Relaxed surfaces of MgB2C4 (C2/c)

Miller indices refer to the conventional cell with roughly a = 8.0 Å, b = 4.6 Å, c = 7.8 Å, beta = 110.0°. A slab's termination, or an adsorbate's site, needn't be the most stable one. Unless it was free, the lattice is the bulk crystal's, which may come from another functional.

A (001) slab (16 B, 32 C and 8 Mg atoms), relaxed in r2SCAN:
56
Lattice="4.5629 0 0 0 7.8801 0 0 0 29.2976" pbc="T T F"
Mg 1.121 4.593 7.321
B 0.381 0.638 9.001
C 1.926 0.603 9.045
B 2.681 1.949 8.978
C 4.218 2.008 9.032
C 0.371 3.257 9.039
C 1.846 3.264 8.995
C 4.218 4.543 9.046
B 2.676 4.578 9.019
B 0.381 5.929 9.043
C 1.941 5.959 8.997
C 2.665 7.233 9.012
C 4.108 7.222 9.042
Mg 1.155 1.925 10.869
Mg 3.399 5.956 10.893
C 0.32 3.332 12.741
C 0.423 0.662 12.793
C 1.875 0.663 12.791
C 2.602 1.931 12.791
B 4.149 1.966 12.764
B 1.865 3.296 12.759
C 2.703 4.602 12.754
C 4.158 4.601 12.759
C 0.319 5.871 12.795
B 1.866 5.907 12.772
B 4.148 7.237 12.799
C 2.602 7.273 12.778
Mg 3.417 3.293 14.635
Mg 1.146 7.226 14.663
B 0.414 0.673 16.533
C 1.961 0.708 16.506
C 2.687 1.976 16.507
C 4.14 1.977 16.505
C 1.961 3.246 16.52
B 0.415 3.282 16.499
B 2.697 4.612 16.525
C 4.244 4.648 16.503
C 0.405 5.918 16.539
C 1.86 5.917 16.543
B 2.698 7.223 16.538
C 4.243 7.187 16.557
Mg 3.408 0.714 18.428
Mg 1.164 4.563 18.404
C 0.345 0.63 20.266
B 1.881 0.69 20.319
C 2.637 2.036 20.253
B 4.182 2.001 20.296
C 0.455 3.296 20.256
C 1.898 3.286 20.286
C 2.622 4.559 20.301
B 4.182 4.59 20.255
B 1.887 5.94 20.279
C 0.344 5.976 20.251
C 2.716 7.255 20.303
C 4.192 7.262 20.258
Mg 3.442 5.926 21.977

A (001) slab (8 B, 16 C and 4 Mg atoms), relaxed in r2SCAN with the first 14 atoms held:
28
Lattice="4.5529 0 0 -2.2665 3.9487 0 0 0 27.4435" pbc="T T F"
Mg -1.133 1.974 10.904
B 2.646 0.627 12.771
C -0.358 0.698 12.777
C 1.833 1.948 12.759
C 0.37 1.956 12.777
C -0.365 3.22 12.795
B 2.638 3.268 12.782
Mg 1.135 0.661 14.649
C 2.627 0.624 16.521
B -0.376 0.695 16.527
B 1.918 2.003 16.515
C 0.368 2.051 16.503
C -1.83 3.323 16.539
C -0.367 3.315 16.521
Mg 1.162 3.286 7.141
B -0.35 0.682 8.996
C 2.652 0.731 8.993
C 0.457 2.001 9.022
C 1.918 1.992 9.016
B -0.358 3.322 9.006
C 2.646 3.251 8.997
Mg 1.143 3.297 18.437
C -0.412 3.296 20.246
C -0.33 0.604 20.275
B 2.662 0.673 20.305
B 0.39 1.969 20.304
C 1.951 2.041 20.275
C -1.868 3.296 20.277
